Relaxed crystal structures

KBa2IrO6 (P21/c), relaxed in r2SCAN+rVV10:
{"group": "P2_1/c", "cell": {"a": 6.001, "b": 6.194, "c": 10.454, "beta": 124.72}, "sites": [["K", "2a", 0, 0, 0], ["Ba", "4e", 0.2597, 0.0504, 0.7485], ["Ir", "2d", 0.5, 0, 0.5], ["O", "4e", 0.2119, 0.0259, 0.2869], ["O", "4e", 0.2788, 0.6697, 0.0386], ["O", "4e", 0.3809, 0.2455, 0.0436]]}

CsBa2Ta3O10 (P4/mmm), relaxed in r2SCAN+rVV10:
{"group": "P4/mmm", "cell": {"a": 3.957, "c": 15.702}, "sites": [["Cs", "1d", 0.5, 0.5, 0.5], ["Ba", "2h", 0.5, 0.5, 0.1439], ["Ta", "1a", 0, 0, 0], ["Ta", "2g", 0, 0, 0.2901], ["O", "2f", 0, 0.5, 0], ["O", "2g", 0, 0, 0.1253], ["O", "4i", 0, 0.5, 0.2651], ["O", "2g", 0, 0, 0.4022]]}

TlBa2Ta3O10 (P4/mmm), relaxed in r2SCAN+rVV10:
{"group": "P4/mmm", "cell": {"a": 3.941, "c": 15.528}, "sites": [["Tl", "1d", 0.5, 0.5, 0.5], ["Ba", "2h", 0.5, 0.5, 0.1463], ["Ta", "1a", 0, 0, 0], ["Ta", "2g", 0, 0, 0.2955], ["O", "2f", 0, 0.5, 0], ["O", "2g", 0, 0, 0.1269], ["O", "4i", 0, 0.5, 0.2695], ["O", "2g", 0, 0, 0.4092]]}

TlBa4Ti2Ta3O16 (P4/mmm), relaxed in r2SCAN+rVV10:
{"group": "P4/mmm", "cell": {"a": 3.946, "c": 23.798}, "sites": [["Tl", "1d", 0.5, 0.5, 0.5], ["Ba", "2h", 0.5, 0.5, 0.0951], ["Ba", "2h", 0.5, 0.5, 0.2679], ["Ta", "1a", 0, 0, 0], ["Ti", "2g", 0, 0, 0.1827], ["Ta", "2g", 0, 0, 0.3667], ["O", "2f", 0, 0.5, 0], ["O", "2g", 0, 0, 0.0828], ["O", "4i", 0, 0.5, 0.1745], ["O", "2g", 0, 0, 0.2582], ["O", "4i", 0, 0.5, 0.3495], ["O", "2g", 0, 0, 0.4408]]}

CsNaBa4Ta6O20 (P4mm), relaxed in r2SCAN+rVV10:
{"group": "P4mm", "cell": {"a": 5.582, "c": 15.672}, "sites": [["Cs", "1a", 0, 0, 0.5052], ["Na", "1b", 0.5, 0.5, 0.4533], ["Ba", "1a", 0, 0, 0.1442], ["Ba", "1b", 0.5, 0.5, 0.1437], ["Ba", "1a", 0, 0, 0.8544], ["Ba", "1b", 0.5, 0.5, 0.8541], ["Ta", "2c", 0.5, 0, 0.001], ["Ta", "2c", 0.5, 0, 0.2905], ["Ta", "2c", 0.5, 0, 0.7058], ["O", "4d", 0.25, 0.25, 0.0023], ["O", "2c", 0.5, 0, 0.1281], ["O", "2c", 0.5, 0, 0.8767], ["O", "4d", 0.2508, 0.2508, 0.267], ["O", "4d", 0.2495, 0.2495, 0.7332], ["O", "2c", 0.5, 0, 0.4035], ["O", "2c", 0.5, 0, 0.594]]}

Cs2BaTa2O7 (I4/mmm), relaxed in r2SCAN+rVV10:
{"group": "I4/mmm", "cell": {"a": 4.04, "c": 23.807}, "sites": [["Ba", "2b", 0, 0, 0.5], ["Cs", "4e", 0, 0, 0.3068], ["Ta", "4e", 0, 0, 0.0898], ["O", "2a", 0, 0, 0], ["O", "8g", 0, 0.5, 0.0834], ["O", "4e", 0, 0, 0.1672]]}

Rb2Ba3RhTa3O13 (Cmcm), relaxed in r2SCAN+rVV10:
{"group": "Cmcm", "cell": {"a": 5.694, "b": 38.725, "c": 5.694}, "sites": [["Rb", "4c", 0, 0.5327, 0.25], ["Rb", "4c", 0, 0.9669, 0.25], ["Ba", "4c", 0, 0.75, 0.25], ["Ba", "4c", 0, 0.6461, 0.25], ["Ba", "4c", 0, 0.8539, 0.25], ["Rh", "4c", 0, 0.3028, 0.25], ["Ta", "4c", 0, 0.1979, 0.25], ["Ta", "4c", 0, 0.4096, 0.25], ["Ta", "4c", 0, 0.0889, 0.25], ["O", "4c", 0, 0.2492, 0.25], ["O", "4c", 0, 0.3558, 0.25], ["O", "4c", 0, 0.4573, 0.25], ["O", "4c", 0, 0.1458, 0.25], ["O", "4c", 0, 0.0416, 0.25], ["O", "16h", 0.2545, 0.3025, 0.5045], ["O", "16h", 0.2514, 0.4062, 0.5013]]}

Rb2Ba3GaTa3O13 (Cmcm), relaxed in r2SCAN+rVV10:
{"group": "Cmcm", "cell": {"a": 5.686, "b": 38.624, "c": 5.686}, "sites": [["Rb", "4c", 0, 0.5328, 0.25], ["Rb", "4c", 0, 0.9668, 0.25], ["Ba", "4c", 0, 0.75, 0.25], ["Ba", "4c", 0, 0.6465, 0.25], ["Ba", "4c", 0, 0.8535, 0.25], ["Ga", "4c", 0, 0.3031, 0.25], ["Ta", "4c", 0, 0.1986, 0.25], ["Ta", "4c", 0, 0.4092, 0.25], ["Ta", "4c", 0, 0.0893, 0.25], ["O", "4c", 0, 0.25, 0.25], ["O", "4c", 0, 0.3546, 0.25], ["O", "4c", 0, 0.4571, 0.25], ["O", "4c", 0, 0.1463, 0.25], ["O", "4c", 0, 0.0418, 0.25], ["O", "16h", 0.2522, 0.302, 0.5022], ["O", "16h", 0.2512, 0.4057, 0.5012]]}

CsRbBa3RhTa3O13 (Cmcm), relaxed in r2SCAN+rVV10:
{"group": "Cmcm", "cell": {"a": 5.701, "b": 39.427, "c": 5.702}, "sites": [["Cs", "4c", 0, 0.5313, 0.25], ["Rb", "4c", 0, 0.9638, 0.25], ["Ba", "4c", 0, 0.75, 0.25], ["Ba", "4c", 0, 0.648, 0.25], ["Ba", "4c", 0, 0.852, 0.25], ["Rh", "4c", 0, 0.3018, 0.25], ["Ta", "4c", 0, 0.1988, 0.25], ["Ta", "4c", 0, 0.4063, 0.25], ["Ta", "4c", 0, 0.0919, 0.25], ["O", "4c", 0, 0.2492, 0.25], ["O", "4c", 0, 0.3538, 0.25], ["O", "4c", 0, 0.4531, 0.25], ["O", "4c", 0, 0.1477, 0.25], ["O", "4c", 0, 0.0453, 0.25], ["O", "16h", 0.2545, 0.3015, 0.5046], ["O", "16h", 0.252, 0.4032, 0.501]]}

CsRbBa3IrTa3O13 (Cmcm), relaxed in r2SCAN+rVV10:
{"group": "Cmcm", "cell": {"a": 5.706, "b": 39.452, "c": 5.707}, "sites": [["Cs", "4c", 0, 0.5313, 0.25], ["Rb", "4c", 0, 0.9638, 0.25], ["Ba", "4c", 0, 0.75, 0.25], ["Ba", "4c", 0, 0.6477, 0.25], ["Ba", "4c", 0, 0.8522, 0.25], ["Ir", "4c", 0, 0.3019, 0.25], ["Ta", "4c", 0, 0.1987, 0.25], ["Ta", "4c", 0, 0.4065, 0.25], ["Ta", "4c", 0, 0.0918, 0.25], ["O", "4c", 0, 0.2492, 0.25], ["O", "4c", 0, 0.354, 0.25], ["O", "4c", 0, 0.4532, 0.25], ["O", "4c", 0, 0.1476, 0.25], ["O", "4c", 0, 0.0452, 0.25], ["O", "16h", 0.2549, 0.3015, 0.5049], ["O", "16h", 0.252, 0.4033, 0.5011]]}

CsRbBa3PtHfTa2O13 (Cmcm), relaxed in r2SCAN+rVV10:
{"group": "Cmcm", "cell": {"a": 5.734, "b": 39.516, "c": 5.735}, "sites": [["Cs", "4c", 0, 0.5315, 0.25], ["Rb", "4c", 0, 0.964, 0.25], ["Ba", "4c", 0, 0.75, 0.25], ["Ba", "4c", 0, 0.647, 0.25], ["Ba", "4c", 0, 0.8529, 0.25], ["Pt", "4c", 0, 0.3022, 0.25], ["Hf", "4c", 0, 0.1981, 0.25], ["Ta", "4c", 0, 0.4074, 0.25], ["Ta", "4c", 0, 0.0918, 0.25], ["O", "4c", 0, 0.251, 0.25], ["O", "4c", 0, 0.3539, 0.25], ["O", "4c", 0, 0.4538, 0.25], ["O", "4c", 0, 0.1456, 0.25], ["O", "4c", 0, 0.0451, 0.25], ["O", "16h", 0.2475, 0.3019, 0.4976], ["O", "16h", 0.2508, 0.404, 0.4999]]}

CsRbBa3IrTa3O13 (Amm2), relaxed in r2SCAN+rVV10:
{"group": "Amm2", "cell": {"a": 5.706, "b": 5.706, "c": 39.493}, "sites": [["Cs", "2b", 0.5, 0, 0.4694], ["Cs", "2a", 0, 0, 0.969], ["Rb", "2a", 0, 0, 0.5366], ["Rb", "2b", 0.5, 0, 0.0367], ["Ba", "2a", 0, 0, 0.7502], ["Ba", "2b", 0.5, 0, 0.2502], ["Ba", "2a", 0, 0, 0.648], ["Ba", "2b", 0.5, 0, 0.3524], ["Ba", "2a", 0, 0, 0.8524], ["Ba", "2b", 0.5, 0, 0.148], ["Ir", "2a", 0, 0, 0.3018], ["Ir", "2b", 0.5, 0, 0.6981], ["Ta", "2a", 0, 0, 0.1989], ["Ta", "2b", 0.5, 0, 0.8013], ["Ta", "2a", 0, 0, 0.4065], ["Ta", "2b", 0.5, 0, 0.5936], ["Ta", "2a", 0, 0, 0.0922], ["Ta", "2b", 0.5, 0, 0.908], ["O", "2a", 0, 0, 0.2491], ["O", "2b", 0.5, 0, 0.7507], ["O", "2a", 0, 0, 0.3539], ["O", "2b", 0.5, 0, 0.6459], ["O", "2a", 0, 0, 0.4532], ["O", "2b", 0.5, 0, 0.5467], ["O", "2a", 0, 0, 0.1476], ["O", "2b", 0.5, 0, 0.8522], ["O", "2a", 0, 0, 0.0457], ["O", "2b", 0.5, 0, 0.9544], ["O", "8f", 0.2549, 0.2549, 0.3014], ["O", "8f", 0.2451, 0.2549, 0.6984], ["O", "8f", 0.2514, 0.2515, 0.4031], ["O", "8f", 0.2487, 0.2513, 0.5967]]}

CsRbBa3IrTa3O13 (Cmcm), relaxed in r2SCAN+rVV10:
{"group": "Cmcm", "cell": {"a": 5.714, "b": 38.651, "c": 5.727}, "sites": [["Cs", "4c", 0, 0.5317, 0.25], ["Ba", "4c", 0, 0.9591, 0.25], ["Ba", "4c", 0, 0.7509, 0.25], ["Ba", "4c", 0, 0.6481, 0.25], ["Rb", "4c", 0, 0.8523, 0.25], ["Ir", "4c", 0, 0.3029, 0.25], ["Ta", "4c", 0, 0.1983, 0.25], ["Ta", "4c", 0, 0.4064, 0.25], ["Ta", "4c", 0, 0.0921, 0.25], ["O", "4c", 0, 0.2494, 0.25], ["O", "4c", 0, 0.3558, 0.25], ["O", "4c", 0, 0.4559, 0.25], ["O", "4c", 0, 0.1445, 0.25], ["O", "4c", 0, 0.0416, 0.25], ["O", "16h", 0.2516, 0.3019, 0.5094], ["O", "16h", 0.2532, 0.4073, 0.4997]]}
